Relaxed point defects in PdSn (Pnma)

Each is one defect in a periodic cell, named by the atoms that it adds and removes. Nearby atoms may have rearranged, and its site needn't be the most stable one. Unless it was free, the lattice is the bulk crystal's, which may come from another functional.

One interstitial H atom (HPd16Sn16), relaxed in r2SCAN with the lattice free:
33
Lattice="6.1482 0.0155 6.455 -6.1337 7.8807 0.0042 -24.5662 15.736 0.0102" pbc="T T T"
Sn -10.381 10.827 0.605
Sn -16.518 14.795 0.617
Sn -22.666 18.714 0.616
Sn -28.739 22.705 0.641
Pd -12.236 8.87 1.245
Pd -18.37 12.813 1.215
Pd 0.076 1.003 1.251
Pd -6.112 4.884 1.261
Pd -3.026 4.938 2.002
Pd -9.138 8.878 2.019
Pd -15.255 12.817 1.999
Pd -21.412 16.785 2.048
Sn -1.168 2.985 2.629
Sn -19.603 14.767 2.64
Sn -7.306 6.918 2.667
Sn -13.455 10.825 2.693
Sn -4.947 8.873 3.847
Sn -17.238 16.775 3.824
Sn -23.368 20.673 3.77
Sn -11.083 12.833 3.853
Pd -3.09 6.927 4.482
Pd -9.264 10.831 4.451
Pd -15.414 14.794 4.471
Pd -21.561 18.724 4.493
Pd -6.195 10.839 5.221
Pd -24.576 22.667 5.22
Pd -12.325 14.79 5.258
Pd -18.466 18.74 5.256
Sn 4.268 1.022 5.885
Sn -1.956 4.914 5.872
Sn -8.023 8.887 5.868
Sn -14.189 12.822 5.873
H 0.437 5.58 6.188
